Relaxed structures: In0.4375Al0.125Ga0.4375As/Al0.75Ga0.25As on In0.125Al0.875As(001)

Each layer is strained to the substrate's lattice, and an alloy is one quasirandom cell.

Bulk In0.4375Al0.125Ga0.4375As, strained in its (001) plane (2 Al, 16 As, 7 Ga and 7 In atoms), relaxed in r2SCAN+rVV10:
32
Lattice="8.0865 0 0 0 8.0865 0 0 0 11.9261" pbc="T T T"
Al 0.038 4.08 0.678
Ga 4.006 4.08 0.687
In 0.043 8.048 0.693
In 4.003 8.047 0.697
As 6.058 4.047 2.021
As 2.031 4.15 2.148
As 6.066 0.006 2.24
As 2.023 7.982 2.363
In 6.04 6.003 3.749
In 2.046 2.082 3.758
In 6.037 2.091 3.753
Ga 2.043 6.005 3.759
As 0.1 5.956 5.216
As 8.084 2.13 5.33
As 3.94 6.046 5.311
As 4.04 2.025 5.425
Ga 0.038 4.079 6.754
Ga 4.013 4.07 6.763
Ga 4 8.049 6.775
In 0.029 8.053 6.758
As 6.072 4.154 8.094
As 2.024 4.046 8.203
As 5.968 7.983 8.223
As 2.105 0.002 8.332
Ga 2.039 2.072 9.671
In 6.054 2.071 9.661
Ga 2.038 6.02 9.664
Al 6.052 6.019 9.653
As 0 5.969 11.04
As 4.047 5.96 11.064
As 0.109 2.112 11.156
As 3.94 2.12 11.179

Bulk Al0.75Ga0.25As, strained in its (001) plane (12 Al, 16 As and 4 Ga atoms), relaxed in r2SCAN+rVV10:
32
Lattice="8.0865 0 0 0 8.0865 0 0 0 11.2178" pbc="T T T"
Al 8.085 -0.001 0.701
Ga 4.044 4.043 0.7
Al 8.085 4.044 0.698
Al 4.045 8.085 0.704
As 2.022 0.001 2.103
As 6.064 0 2.105
As 2.02 4.042 2.105
As 6.066 4.043 2.107
Al 2.021 2.021 3.506
Al 6.066 2.021 3.506
Al 2.021 6.066 3.506
Al 6.065 6.066 3.506
As 0 2.023 4.906
As 4.044 2.022 4.904
As 4.044 6.065 4.905
As 8.085 6.064 4.908
Al 0.001 0.002 6.308
Ga 4.043 0.001 6.312
Al 0.001 4.042 6.308
Ga 4.043 4.042 6.312
As 2.021 0 7.715
As 2.02 4.044 7.713
As 6.067 4.045 7.712
As 6.066 8.084 7.713
Al 2.024 2.024 9.111
Ga 6.062 2.023 9.113
Al 2.024 6.064 9.114
Al 6.062 6.063 9.117
As 0.002 2.021 10.516
As 4.041 2.019 10.517
As 0 6.065 10.514
As 4.042 6.067 10.516

A superlattice of the two layers (22 Al, 48 As, 14 Ga and 12 In atoms), relaxed in r2SCAN:
96
Lattice="8.0865 0 0 0 8.0865 0 0 0 34.7159" pbc="T T T"
Al 0.018 4.062 0.743
Ga 4.024 4.065 0.705
In 0.025 8.072 0.755
In 4.02 8.074 0.75
As 6.047 4.05 2.079
As 2.042 4.129 2.167
As 6.063 0.011 2.308
As 2.026 7.998 2.394
In 2.047 2.085 3.8
In 6.03 2.099 3.805
Ga 2.047 6.002 3.768
In 6.035 6.004 3.798
As 0.109 5.954 5.237
As 3.93 6.046 5.339
As 8.085 2.133 5.365
As 4.035 2.025 5.466
Ga 0.041 4.083 6.779
Ga 4.011 4.071 6.789
Ga 3.997 8.046 6.804
In 0.029 8.05 6.779
As 6.071 4.156 8.112
As 2.024 4.049 8.223
As 5.966 7.982 8.245
As 2.103 0.003 8.354
Ga 2.041 2.075 9.684
In 6.051 2.074 9.677
Ga 2.038 6.02 9.677
Al 6.048 6.018 9.667
As 8.085 5.968 11.039
As 4.044 5.952 11.077
As 0.111 2.114 11.16
As 3.938 2.129 11.196
Al 0.036 4.082 12.596
Ga 4 4.083 12.64
In 0.047 8.044 12.61
In 4.001 8.045 12.619
As 6.075 4.051 13.948
As 6.069 0.005 14.142
As 2.005 4.16 14.087
As 2.022 7.97 14.278
In 2.018 2.071 15.658
In 6.067 2.083 15.654
Ga 2.021 6.014 15.702
In 6.07 6.015 15.658
As 0.085 6.036 17.2
As 3.963 6.036 17.192
As 4.043 2.039 17.27
As 8.085 2.04 17.28
Al 0.016 4.056 18.635
Ga 4.029 4.056 18.636
Al 0.016 8.066 18.59
Al 4.028 8.065 18.59
As 2.02 4.045 20.047
As 6.067 4.059 20.013
As 2.023 8.081 20.009
As 6.064 8.062 19.977
Al 2.022 2.012 21.411
Al 6.066 2.011 21.377
Al 2.021 6.07 21.42
Al 6.065 6.069 21.411
As 4.052 2.017 22.786
As 8.078 2.017 22.791
As 4.046 6.067 22.801
As 8.083 6.065 22.808
Al -0.001 0.003 24.193
Ga 4.047 0.002 24.194
Ga 4.046 4.038 24.194
Al 8.085 4.037 24.192
As 2.022 0.001 25.587
As 2.02 4.042 25.594
As 6.067 4.045 25.594
As 6.066 8.083 25.587
Al 2.025 2.017 26.98
Ga 6.061 2.016 26.98
Al 2.025 6.069 26.984
Al 6.061 6.069 26.988
As 0.001 2.01 28.374
As 4.043 2.006 28.379
As 4.044 6.081 28.383
As 8.085 6.078 28.378
Al 8.081 4.041 29.744
Al 4.049 0.003 29.805
Al 8.082 0.004 29.794
Ga 4.047 4.04 29.75
As 2.016 4.04 31.127
As 6.069 4.036 31.145
As 2.019 0.005 31.197
As 6.069 0.01 31.215
Al 2.019 6.035 32.548
Al 2.019 2.055 32.559
Al 6.068 2.055 32.595
Al 6.069 6.035 32.559
As 0.005 5.968 33.937
As 4.039 5.984 33.92
As 0.021 2.12 33.972
As 4.024 2.108 33.956
